Relaxed structures from a DFT study of interstitial H in amorphous In-Ga-Zn oxide (In:Ga:Zn = 1:2:1)

They can include metastable forms and reference structures, such as a clean host or a free molecule. Learned potentials proposed many of the starting structures, and made any amorphous part.

A periodic cell (Ga36HIn18O99Zn18, charge +1), relaxed in r2SCAN:
172
Lattice="12.8322 0 0 0 12.8322 0 0 0 12.8322" pbc="T T T"
Ga 2.199 12.164 0.024
Zn 7.58 1.383 0.114
Ga 0.065 3.986 0.274
O 6.523 7.904 0.266
Zn 2.587 2.281 0.381
O 11.886 9.115 0.451
O 8.739 10.049 0.453
O 1.856 4.125 0.562
O 9.346 7.065 0.563
O 7.734 12.411 0.748
O 10.614 12.456 0.666
O 4.595 0.116 0.761
O 5.787 10.265 0.753
Ga 10.115 2.827 0.933
O 12.207 5.614 0.897
O 3.965 8.054 0.856
O 4.381 5.271 1.038
O 11.948 2.515 1.075
O 6.477 2.649 1.085
O 1.375 7.6 1.178
O 2.891 10.734 1.151
In 12.449 0.375 1.296
O 1.665 0.671 1.408
Ga 7.318 9.336 1.4
O 7.241 5.457 1.602
Ga 4.576 11.328 1.633
Ga 9.226 11.646 1.664
Ga 2.378 9.091 1.912
Zn 5.128 1.556 2.011
In 5.491 6.818 1.98
Ga 11.911 9.474 2.219
O 3.493 2.488 2.341
Ga 7.396 3.748 2.266
Zn 3.136 4.348 2.257
Zn 8.707 6.558 2.344
O 9.093 2.988 2.461
In 0.259 6.481 2.729
O 10.602 10.694 2.741
O 7.275 8.02 2.774
O 0.793 9.742 2.868
O 7.654 10.57 2.934
O 8.7 0.194 2.986
O 11.488 7.845 3.049
Zn 2.048 1.413 3.172
H 12.24 4.053 3.249
O 12.224 0.147 3.393
O 2.019 5.389 3.417
O 4.885 11.118 3.449
O 3.352 8.667 3.455
O 5.899 0.824 3.72
Ga 7.199 12.226 3.737
O 12.112 4.875 3.753
O 4.799 6.093 3.827
O 6.518 3.703 3.865
O 0.685 2.562 3.969
O 9.419 6.069 4.024
Ga 9.319 1.53 4.068
Ga 7.633 9.182 4.226
Ga 11.269 11.594 4.235
Zn 3.013 6.887 4.339
Ga 10.408 7.559 4.509
Ga 4.425 9.545 4.647
Ga 12.182 1.502 4.701
O 10.685 2.604 4.688
Zn 10.349 4.522 4.694
O 2.374 0.368 4.763
Zn 0.712 9.378 4.793
Ga 5.864 5.119 4.934
O 0.986 7.379 4.897
In 4.304 12.59 4.883
O 9.193 8.849 5.044
O 10.27 0.051 5.099
Ga 6.245 2.187 5.137
In 1.238 4.228 5.062
O 6.154 9.112 5.315
O 8.049 1.887 5.399
O 11.912 10.373 5.411
O 7.427 11.74 5.485
O 3.902 7.997 5.966
O 4.14 10.803 5.987
O 5.605 3.705 6.139
O 6.654 6.372 6.06
O 11.174 7.434 6.17
O 5.095 1.068 6.253
O 12.696 0.944 6.398
Ga 1.724 0.967 6.423
O 2.792 5.359 6.378
Ga 0.047 6.826 6.433
O 2.14 2.764 6.467
O 12.759 4.987 6.469
O 9.581 4.464 6.631
O 1.373 9.813 6.614
In 9.156 12.229 6.668
Ga 5.617 7.736 6.77
Zn 9.017 2.67 6.919
Zn 6.731 10.573 6.897
Zn 9.765 8.781 6.961
Zn 8.22 5.799 7.103
Ga 2.911 7.035 7.205
Ga 2.795 10.729 7.23
O 2.464 12.521 7.533
Ga 2.798 3.982 7.615
Zn 11.269 4.563 7.635
O 8.674 10.411 7.606
In 12.482 10.442 7.563
O 9.338 1.086 7.931
Ga 5.912 3.613 7.947
O 1.237 7.255 7.91
Ga 5.247 0.596 8.038
O 10.982 11.839 7.984
O 8.746 7.404 8.079
O 6.272 8.939 8.075
O 4.436 6.877 8.232
O 6.116 11.835 8.298
In 11.677 0.914 8.395
O 6.538 1.927 8.374
O 7.13 4.836 8.478
O 11.126 9.097 8.511
O 4.247 3.681 8.656
O 11.601 3.05 8.818
O 3.377 9.988 8.815
O 11.693 5.966 8.901
O 0.88 1.419 9.037
O 1.749 4.306 9.223
Ga 7.53 8.234 9.285
Zn 5.232 10.412 9.265
In 9.827 10.614 9.396
O 0.598 11.283 9.438
O 4.107 0.72 9.461
In 7.972 1.098 9.641
In 0.726 6.153 9.648
In 10.341 7.336 9.603
Ga 0.463 3.038 9.678
In 2.159 12.766 9.714
O 8.802 3 9.871
Ga 4.725 6.966 10.03
Ga 7.916 4.573 10.107
O 6.508 7.178 10.376
O 8.909 8.909 10.378
O 11.212 0.928 10.527
Zn 3.656 3.89 10.457
Ga 2.617 9.688 10.5
O 9.087 5.92 10.636
O 8.8 12.169 10.572
In 10.595 2.949 10.872
O 3.905 5.686 11.014
O 3.873 8.387 11.003
O 6.019 10.041 10.974
Ga 12.769 10.827 11.13
O 0.945 9.233 11.196
O 10.936 10.816 11.197
O 2.986 11.325 11.238
O 6.628 0.667 11.284
O 12.609 3.657 11.28
In 4.576 0.855 11.492
O 11.376 7.329 11.51
O 6.87 4.611 11.61
O 1.203 6.56 11.553
O 2.438 0.895 11.738
Ga 10.296 12.702 11.701
In 7.228 11.393 11.897
O 4.181 2.865 11.965
In 7.67 6.449 12.181
Ga 5.108 8.954 12.341
Zn 10.15 9.089 12.333
O 9.431 1.726 12.407
Ga 0.208 7.929 12.389
O 10.142 4.264 12.565
O 0.391 11.864 12.569
Ga 10.697 6.021 12.685
Zn 5.479 4.041 12.77
In 2.896 6.334 12.759

A periodic cell (Ga36HIn18O99Zn18, charge +1), relaxed in HSE06:
172
Lattice="12.8322 0 0 0 12.8322 0 0 0 12.8322" pbc="T T T"
Ga 2.187 12.166 0.023
Zn 7.585 1.373 0.116
Ga 0.052 3.976 0.275
O 6.523 7.905 0.265
Zn 2.592 2.275 0.38
O 11.895 9.117 0.461
O 8.747 10.035 0.472
O 1.837 4.103 0.558
O 9.327 7.03 0.566
O 7.753 12.394 0.731
O 10.621 12.449 0.658
O 4.607 0.11 0.76
O 3.97 8.047 0.844
O 5.781 10.26 0.768
Ga 10.113 2.832 0.934
O 12.209 5.612 0.89
O 4.355 5.284 1.019
O 11.94 2.508 1.08
O 6.482 2.64 1.093
O 2.887 10.73 1.141
O 1.375 7.607 1.177
In 12.442 0.377 1.298
O 1.649 0.658 1.411
Ga 7.311 9.342 1.403
O 7.209 5.441 1.631
Ga 4.567 11.326 1.633
Ga 9.237 11.637 1.656
Ga 2.367 9.1 1.92
Zn 5.125 1.549 2.018
In 5.482 6.806 1.969
Zn 3.108 4.348 2.23
Ga 11.922 9.472 2.226
O 3.488 2.487 2.328
Ga 7.387 3.736 2.283
Zn 8.672 6.547 2.348
O 9.086 2.983 2.455
In 0.259 6.468 2.714
O 10.617 10.698 2.74
O 7.259 8.023 2.767
O 0.796 9.753 2.876
O 7.642 10.568 2.948
O 8.71 0.186 2.977
O 11.518 7.846 3.061
Zn 2.039 1.422 3.168
H 12.273 4.041 3.271
O 12.217 0.16 3.393
O 2.007 5.384 3.421
O 3.36 8.663 3.44
O 4.847 11.118 3.449
O 5.903 0.803 3.728
O 12.117 4.874 3.739
O 4.805 6.081 3.816
Ga 7.222 12.226 3.752
O 6.502 3.684 3.874
O 0.683 2.574 3.987
O 9.44 6.072 4.01
Ga 9.323 1.523 4.058
Ga 7.625 9.171 4.221
Ga 11.274 11.601 4.233
Zn 3.018 6.886 4.322
Ga 10.415 7.559 4.502
Ga 4.417 9.549 4.638
Ga 12.182 1.508 4.705
O 10.681 2.597 4.683
Zn 10.366 4.526 4.697
O 2.394 0.391 4.764
Zn 0.704 9.38 4.806
Ga 5.852 5.105 4.935
O 1.005 7.387 4.908
In 4.304 12.582 4.888
O 9.183 8.83 5.035
O 10.265 0.047 5.096
Ga 6.246 2.171 5.142
In 1.244 4.232 5.074
O 6.147 9.117 5.308
O 8.052 1.887 5.38
O 11.913 10.393 5.417
O 7.45 11.75 5.495
O 3.904 7.987 5.954
O 4.104 10.798 5.973
O 5.618 3.691 6.146
O 6.639 6.357 6.064
O 11.193 7.45 6.156
O 5.104 1.049 6.256
Ga 1.724 0.969 6.416
O 12.697 0.953 6.401
O 2.791 5.347 6.388
Ga 0.058 6.832 6.424
O 2.126 2.767 6.481
O 12.753 4.998 6.453
O 9.597 4.462 6.636
O 1.355 9.831 6.635
In 9.174 12.233 6.674
Ga 5.616 7.739 6.757
Zn 9.041 2.659 6.883
Zn 6.754 10.574 6.899
Zn 9.773 8.775 6.955
Zn 8.211 5.782 7.109
Ga 2.917 7.028 7.191
Ga 2.784 10.739 7.238
O 2.457 12.53 7.535
Ga 2.79 3.976 7.627
O 8.697 10.421 7.602
In 12.474 10.45 7.571
Zn 11.283 4.575 7.65
O 9.328 1.086 7.929
O 1.248 7.24 7.905
Ga 5.247 0.58 8.044
Ga 5.91 3.596 7.952
O 10.988 11.85 7.995
O 8.765 7.39 8.074
O 6.29 8.931 8.062
O 4.435 6.901 8.226
O 6.099 11.816 8.287
In 11.687 0.915 8.406
O 6.525 1.912 8.396
O 7.138 4.804 8.487
O 11.127 9.104 8.512
O 4.245 3.683 8.656
O 11.598 3.044 8.822
O 3.37 9.996 8.818
O 11.706 5.973 8.929
O 0.869 1.412 9.069
O 1.732 4.305 9.219
Ga 7.547 8.22 9.261
Zn 5.234 10.394 9.265
In 9.831 10.614 9.393
O 0.597 11.292 9.436
O 4.111 0.695 9.471
In 7.979 1.104 9.642
In 0.746 6.157 9.64
In 10.349 7.341 9.608
Ga 0.454 3.038 9.684
In 2.161 12.769 9.717
O 8.792 2.992 9.921
Ga 4.724 6.994 10.02
Ga 7.916 4.572 10.122
O 6.504 7.203 10.362
O 8.911 8.911 10.353
O 11.193 0.925 10.522
Zn 3.691 3.914 10.464
Ga 2.61 9.696 10.498
O 9.076 5.934 10.625
O 8.797 12.169 10.568
In 10.597 2.933 10.881
O 3.879 5.722 10.988
O 3.881 8.411 10.999
O 6.006 10.069 10.994
Ga 12.773 10.838 11.123
O 0.937 9.24 11.189
O 10.938 10.818 11.186
O 2.953 11.331 11.233
O 6.628 0.664 11.28
O 12.601 3.63 11.287
In 4.582 0.863 11.493
O 1.201 6.575 11.544
O 11.357 7.344 11.525
O 6.86 4.654 11.613
O 2.46 0.894 11.749
Ga 10.292 12.697 11.699
In 7.225 11.407 11.887
O 4.206 2.868 11.956
In 7.67 6.483 12.156
Ga 5.112 8.961 12.348
Zn 10.167 9.11 12.334
O 9.438 1.723 12.42
Ga 0.205 7.938 12.384
O 10.163 4.259 12.558
O 0.382 11.88 12.557
Ga 10.694 6.021 12.691
In 2.902 6.369 12.74
Zn 5.494 4.04 12.79

A periodic cell (Ga36In18O99Zn18), relaxed in r2SCAN:
171
Lattice="12.8322 0 0 0 12.8322 0 0 0 12.8322" pbc="T T T"
Ga 2.195 12.153 0.021
Zn 7.563 1.352 0.109
Ga 0.036 3.928 0.268
O 6.488 7.891 0.253
Zn 2.576 2.277 0.359
O 8.729 10.018 0.433
O 1.825 4.113 0.549
O 11.91 9.15 0.452
O 9.313 7.03 0.559
O 7.718 12.377 0.742
O 10.593 12.425 0.651
O 4.591 0.104 0.751
O 3.924 8.037 0.825
O 5.773 10.242 0.754
Ga 10.094 2.789 0.898
O 12.136 5.533 0.897
O 11.918 2.444 1.011
O 4.349 5.259 1.024
O 6.459 2.636 1.055
O 1.339 7.57 1.175
O 2.887 10.722 1.159
In 12.437 0.336 1.285
O 1.654 0.652 1.399
Ga 7.306 9.312 1.388
O 7.202 5.438 1.566
Ga 4.573 11.318 1.628
Ga 9.216 11.614 1.666
Ga 2.375 9.059 1.911
Zn 5.12 1.549 2.001
In 5.45 6.812 1.965
Ga 7.38 3.735 2.24
Ga 11.928 9.455 2.233
O 3.481 2.483 2.295
Zn 3.108 4.339 2.261
Zn 8.674 6.529 2.33
O 9.07 2.953 2.421
In 0.184 6.369 2.688
O 10.61 10.681 2.733
O 7.249 7.989 2.755
O 0.813 9.735 2.878
O 7.692 10.524 2.929
O 8.665 0.164 2.974
O 11.5 7.836 3.035
Zn 2.04 1.424 3.154
O 12.221 0.119 3.381
O 2.002 5.404 3.384
O 3.416 8.662 3.423
O 4.959 11.14 3.438
O 5.895 0.836 3.706
Ga 7.153 12.176 3.712
O 6.506 3.699 3.839
O 4.792 6.088 3.821
O 0.678 2.556 3.942
Ga 9.303 1.497 4.046
O 9.385 5.999 3.984
O 12.164 5.266 4.207
Ga 7.679 9.115 4.212
Ga 11.269 11.572 4.234
Zn 3.004 6.872 4.34
Ga 10.475 7.41 4.504
Zn 10.446 4.485 4.575
O 2.38 0.371 4.741
Ga 12.187 1.5 4.659
O 10.672 2.573 4.657
Ga 4.459 9.528 4.654
Zn 0.733 9.381 4.807
Ga 5.862 5.118 4.921
In 4.309 12.603 4.868
In 1.082 4.271 5.018
O 1.147 7.458 5.047
O 9.233 8.731 5.012
O 10.255 0.027 5.078
Ga 6.254 2.186 5.122
O 6.201 9.116 5.307
O 8.055 1.888 5.384
O 11.905 10.35 5.41
O 7.401 11.767 5.476
O 3.946 8.047 5.964
O 4.165 10.819 5.968
O 5.635 3.703 6.123
O 6.661 6.367 6.05
O 5.101 1.074 6.244
O 11.208 7.388 6.192
O 2.845 5.418 6.333
O 12.697 0.941 6.367
Ga 1.728 1.004 6.394
O 2.123 2.8 6.411
Ga 0.089 6.784 6.411
O 9.625 4.467 6.611
O 1.386 9.896 6.609
In 9.137 12.234 6.651
O 0.152 4.972 6.781
Ga 5.627 7.724 6.78
Zn 9.065 2.678 6.873
Zn 9.792 8.751 6.924
Zn 6.735 10.563 6.87
Zn 8.242 5.776 7.071
Ga 2.892 7.09 7.162
Ga 2.819 10.781 7.216
O 2.5 12.575 7.512
Ga 2.755 4.037 7.552
Zn 11.282 4.602 7.63
O 8.688 10.393 7.556
In 12.482 10.438 7.558
O 9.326 1.09 7.908
Ga 5.895 3.619 7.937
O 1.252 7.328 7.947
Ga 5.24 0.594 8.027
O 10.977 11.836 7.968
O 8.753 7.384 8.065
O 6.281 8.941 8.07
O 4.42 6.901 8.216
O 6.132 11.838 8.28
In 11.68 0.909 8.367
O 6.508 1.934 8.393
O 7.131 4.833 8.459
O 11.126 9.089 8.501
O 4.214 3.698 8.599
O 11.589 3.036 8.796
O 3.386 10.032 8.803
O 0.876 1.419 9.021
O 11.654 5.902 9.03
O 1.77 4.296 9.237
Ga 7.528 8.206 9.265
Zn 5.245 10.416 9.251
In 9.816 10.604 9.367
O 0.601 11.289 9.429
O 4.113 0.696 9.463
In 7.963 1.096 9.625
Ga 0.453 3.046 9.646
In 0.745 6.152 9.603
In 10.334 7.342 9.608
In 2.157 12.773 9.704
O 8.793 2.995 9.862
Ga 4.701 6.965 10.013
Ga 7.911 4.57 10.092
O 8.888 8.912 10.35
Zn 3.616 3.892 10.405
O 6.488 7.171 10.36
O 11.199 0.9 10.501
Ga 2.603 9.694 10.471
O 8.786 12.153 10.546
O 9.064 5.928 10.644
In 10.597 2.925 10.839
O 3.882 5.686 11.001
O 3.856 8.393 10.973
O 5.995 10.041 10.973
Ga 12.76 10.823 11.115
O 0.932 9.227 11.171
O 10.926 10.802 11.174
O 2.971 11.318 11.237
O 6.622 0.649 11.274
O 12.604 3.611 11.27
In 4.573 0.857 11.488
O 1.154 6.543 11.542
O 11.326 7.365 11.549
O 6.844 4.596 11.581
O 2.435 0.886 11.732
Ga 10.278 12.689 11.685
O 4.159 2.872 11.921
In 7.23 11.372 11.88
In 7.632 6.432 12.177
Ga 5.077 8.947 12.329
Zn 10.168 9.079 12.341
O 9.407 1.685 12.372
Ga 0.198 7.936 12.382
O 10.107 4.227 12.528
O 0.387 11.855 12.552
Zn 5.451 4.038 12.746
Ga 10.653 5.99 12.655
In 2.845 6.3 12.748

A periodic cell (Ga36HIn18O99Zn18, charge -1), relaxed in r2SCAN:
172
Lattice="12.8322 0 0 0 12.8322 0 0 0 12.8322" pbc="T T T"
Ga 2.197 12.146 0.022
Zn 7.595 1.465 0.069
O 6.689 7.952 0.148
O 9.45 7.063 0.341
O 11.831 9.077 0.329
Zn 2.419 2.303 0.399
O 8.735 10.111 0.415
O 12.318 6.297 0.509
O 10.587 12.349 0.596
O 4.667 0.069 0.68
O 5.846 10.295 0.707
O 7.709 12.493 0.757
O 4.234 8.064 0.877
O 6.44 2.713 0.997
Ga 10.108 2.781 0.96
O 4.276 5.245 1.113
O 1.526 7.797 1.129
O 1.481 3.799 1.21
O 2.918 10.746 1.157
Ga 7.355 9.328 1.348
In 12.419 0.056 1.395
O 11.745 2.103 1.421
O 1.606 0.524 1.462
O 7.288 5.482 1.563
Ga 4.615 11.315 1.608
Ga 9.195 11.647 1.634
Zn 5.187 1.52 1.929
In 5.566 6.77 1.966
Ga 2.237 9.261 2.027
Ga 11.87 9.428 2.12
O 3.524 2.345 2.178
Ga 0.043 3.334 2.208
Ga 7.334 3.771 2.232
Zn 8.859 6.536 2.172
O 9 2.946 2.444
Zn 3.113 4.274 2.439
In 0.174 6.405 2.406
O 7.359 7.998 2.695
O 10.6 10.672 2.699
O 11.896 4.697 2.895
O 0.672 9.837 2.929
O 7.657 10.576 2.897
O 8.757 0.162 2.992
Zn 2.166 1.33 3.145
O 11.621 7.865 3.104
O 1.856 5.698 3.365
O 4.899 11.14 3.429
O 3.253 8.797 3.5
O 12.339 12.779 3.494
O 5.93 0.839 3.681
Ga 7.217 12.234 3.708
O 0.641 2.507 3.847
O 6.429 3.743 3.822
O 4.796 6.22 3.839
O 9.535 6.037 3.877
Ga 9.315 1.599 3.979
H 3.168 3.765 4.19
Ga 7.624 9.154 4.162
Zn 2.963 6.995 4.299
Ga 11.249 11.474 4.268
Zn 10.713 4.538 4.46
Ga 10.425 7.533 4.463
O 10.744 2.559 4.643
Ga 12.166 1.362 4.709
Ga 4.434 9.554 4.677
O 2.441 0.446 4.815
Ga 5.767 5.142 4.933
O 9.199 8.843 4.948
Zn 0.641 9.268 4.881
In 4.358 12.612 4.872
In 1.51 4.231 4.994
O 10.312 0.02 5.091
Ga 6.24 2.221 5.095
O 8.045 1.89 5.315
O 6.175 9.126 5.265
O 1.233 7.488 5.523
O 11.813 10.248 5.475
O 7.398 11.769 5.463
O 12.534 4.963 5.868
O 3.9 8.086 5.972
O 4.212 10.846 6.007
O 5.621 3.715 6.14
O 6.572 6.365 6.096
O 11.144 7.468 6.127
O 5.121 1.101 6.244
O 12.765 0.844 6.376
O 2.792 5.41 6.404
Ga 1.778 0.997 6.488
O 9.515 4.45 6.455
O 2.036 2.81 6.627
O 1.384 10.019 6.604
In 9.12 12.238 6.627
Ga 12.725 6.706 6.698
Zn 9.035 2.667 6.825
Zn 6.671 10.562 6.834
Ga 5.501 7.679 6.853
Zn 9.788 8.845 6.85
Zn 8.224 5.786 7.003
Ga 2.638 7.183 7.073
Ga 2.856 10.793 7.25
Zn 11.258 4.401 7.312
Ga 2.888 4.068 7.629
O 8.635 10.408 7.568
In 12.484 10.452 7.587
O 2.615 12.594 7.576
O 9.29 1.088 7.869
Ga 5.949 3.62 7.946
Ga 5.214 0.612 8.044
O 8.725 7.421 7.973
O 10.936 11.825 7.964
O 1.15 7.138 8.147
O 6.24 8.945 8.054
O 4.273 6.937 8.211
O 6.081 11.841 8.257
In 11.69 0.854 8.362
O 6.527 1.926 8.386
O 7.213 4.807 8.447
O 11.716 5.966 8.385
O 11.101 9.108 8.448
O 11.636 2.947 8.467
O 4.315 3.75 8.691
O 3.376 10.002 8.832
O 0.875 1.37 9.04
O 1.827 4.311 9.203
Ga 7.547 8.25 9.205
Zn 5.231 10.422 9.253
Ga 0.447 3.068 9.415
In 10.367 7.268 9.365
In 9.788 10.597 9.362
O 0.565 11.316 9.433
O 4.117 0.754 9.51
In 7.996 1.114 9.609
In 2.174 12.759 9.754
O 8.898 2.969 9.875
In 0.442 5.977 9.864
Ga 4.718 6.955 9.972
Ga 7.979 4.519 10.074
O 6.535 7.161 10.268
O 8.95 8.841 10.335
Zn 3.482 4.014 10.437
O 11.224 0.974 10.5
Ga 2.606 9.634 10.509
O 9.218 5.835 10.553
O 8.781 12.182 10.553
O 12.518 4.033 10.779
In 10.696 3.007 10.878
O 6.08 10.072 10.929
O 11.62 7.092 11.05
O 3.924 8.383 11.02
O 4.188 5.668 11.143
O 10.923 10.828 11.126
Ga 12.76 10.755 11.115
O 0.931 9.191 11.167
O 2.949 11.295 11.233
O 6.621 0.752 11.261
In 4.56 1.003 11.523
O 1.492 6.637 11.475
O 6.968 4.586 11.607
Ga 10.291 12.734 11.66
O 2.421 0.89 11.786
In 7.163 11.496 11.909
O 4.02 2.978 11.956
In 7.738 6.478 12.036
Ga 5.228 8.954 12.292
Zn 10.093 9.149 12.253
O 9.46 1.718 12.386
Ga 10.801 5.977 12.414
Ga 0.244 7.785 12.384
Zn 5.385 4.173 12.646
O 10.283 4.219 12.638
O 0.396 11.758 12.573
In 3.067 6.575 12.758

A periodic cell (Ga36HIn18O99Zn18, charge -1), relaxed in HSE06:
172
Lattice="12.8322 0 0 0 12.8322 0 0 0 12.8322" pbc="T T T"
Ga 2.185 12.146 0.024
Zn 7.596 1.458 0.07
O 6.72 7.971 0.128
O 9.446 7.036 0.344
O 11.84 9.076 0.341
Zn 2.434 2.295 0.404
O 8.748 10.107 0.438
O 12.329 6.31 0.517
O 10.594 12.355 0.592
O 4.68 0.063 0.68
O 5.843 10.291 0.714
O 7.727 12.481 0.74
O 4.269 8.036 0.852
O 6.446 2.706 1.005
Ga 10.109 2.79 0.963
O 4.261 5.252 1.092
O 1.54 7.81 1.124
O 1.472 3.78 1.207
O 2.911 10.747 1.157
Ga 7.352 9.335 1.348
In 12.416 0.073 1.394
O 11.739 2.108 1.428
O 1.597 0.521 1.465
O 7.261 5.471 1.605
Ga 4.61 11.31 1.607
Ga 9.206 11.645 1.626
Zn 5.187 1.511 1.936
In 5.557 6.753 1.965
Ga 2.223 9.274 2.039
Ga 11.872 9.425 2.13
O 3.53 2.349 2.18
Ga 0.043 3.33 2.212
Ga 7.324 3.76 2.247
Zn 8.828 6.531 2.174
O 8.995 2.944 2.44
Zn 3.095 4.283 2.417
In 0.175 6.406 2.407
O 7.341 8.003 2.687
O 10.608 10.673 2.7
O 11.908 4.7 2.89
O 0.668 9.835 2.945
O 7.646 10.574 2.908
O 8.764 0.157 2.983
Zn 2.162 1.347 3.144
O 11.635 7.863 3.111
O 1.844 5.701 3.366
O 4.866 11.138 3.429
O 3.268 8.786 3.48
O 12.326 12.787 3.487
O 5.936 0.815 3.689
Ga 7.24 12.232 3.722
O 6.416 3.717 3.831
O 4.796 6.188 3.828
O 0.632 2.509 3.851
O 9.553 6.04 3.868
Ga 9.315 1.594 3.97
H 3.137 3.742 4.199
Ga 7.617 9.145 4.157
Zn 2.97 6.992 4.291
Ga 11.249 11.48 4.266
Zn 10.716 4.533 4.446
Ga 10.431 7.531 4.463
O 10.74 2.552 4.632
Ga 12.163 1.363 4.71
Ga 4.425 9.555 4.67
O 2.462 0.46 4.809
Ga 5.76 5.123 4.936
O 9.188 8.82 4.943
Zn 0.628 9.272 4.907
In 4.36 12.6 4.876
In 1.511 4.232 4.997
O 10.307 0.018 5.09
Ga 6.241 2.202 5.1
O 8.047 1.887 5.3
O 6.168 9.134 5.258
O 1.245 7.494 5.535
O 11.806 10.27 5.487
O 7.426 11.773 5.471
O 12.548 4.97 5.871
O 3.902 8.075 5.958
O 4.169 10.842 5.993
O 5.635 3.697 6.145
O 6.559 6.352 6.094
O 11.169 7.482 6.116
O 5.13 1.08 6.247
O 12.767 0.847 6.372
O 2.792 5.399 6.409
Ga 1.778 0.996 6.47
O 9.516 4.445 6.469
O 2.021 2.806 6.633
O 1.364 10.03 6.63
In 9.138 12.242 6.635
Ga 12.738 6.707 6.699
Zn 9.04 2.656 6.805
Ga 5.499 7.68 6.84
Zn 9.799 8.842 6.845
Zn 6.698 10.558 6.833
Zn 8.209 5.772 7.016
Ga 2.643 7.172 7.065
Zn 11.262 4.418 7.315
Ga 2.84 10.802 7.258
Ga 2.867 4.061 7.634
O 8.66 10.418 7.568
In 12.474 10.463 7.602
O 2.592 12.601 7.578
O 9.271 1.085 7.871
Ga 5.22 0.595 8.05
Ga 5.938 3.601 7.95
O 8.743 7.411 7.967
O 6.256 8.938 8.038
O 10.943 11.841 7.981
O 1.161 7.114 8.145
O 4.275 6.957 8.203
O 6.069 11.822 8.239
In 11.704 0.857 8.376
O 6.515 1.913 8.409
O 11.645 2.937 8.44
O 11.722 5.98 8.392
O 7.2 4.782 8.458
O 11.101 9.117 8.454
O 4.301 3.734 8.679
O 3.368 10.014 8.836
O 0.859 1.367 9.085
O 1.815 4.306 9.206
Ga 7.563 8.242 9.181
Zn 5.233 10.408 9.246
Ga 0.434 3.073 9.407
In 10.375 7.273 9.368
In 9.792 10.599 9.364
O 0.563 11.323 9.438
O 4.123 0.711 9.518
In 8.004 1.124 9.614
In 2.172 12.762 9.758
O 8.888 2.972 9.91
In 0.443 5.98 9.867
Ga 4.718 6.975 9.96
Ga 7.97 4.524 10.084
O 6.533 7.185 10.252
O 8.951 8.848 10.315
Zn 3.498 4.024 10.43
O 11.203 0.989 10.5
O 9.201 5.851 10.53
Ga 2.603 9.64 10.511
O 8.782 12.188 10.553
O 12.493 4.04 10.754
In 10.69 3.009 10.89
O 6.07 10.102 10.94
O 3.934 8.403 11.012
O 4.172 5.689 11.117
O 11.615 7.084 11.055
O 10.927 10.834 11.121
Ga 12.766 10.764 11.117
O 0.929 9.198 11.166
O 2.919 11.3 11.233
O 6.62 0.749 11.258
In 4.562 0.998 11.521
O 1.488 6.641 11.476
O 6.968 4.632 11.617
Ga 10.286 12.742 11.661
O 2.437 0.886 11.796
O 4.044 2.971 11.937
In 7.16 11.51 11.901
In 7.753 6.518 12.001
Ga 5.249 8.955 12.286
Zn 10.111 9.182 12.259
O 9.462 1.726 12.4
Ga 10.814 5.982 12.43
Ga 0.254 7.792 12.39
O 10.306 4.221 12.637
O 0.387 11.769 12.576
Zn 5.396 4.166 12.655
In 3.078 6.591 12.736
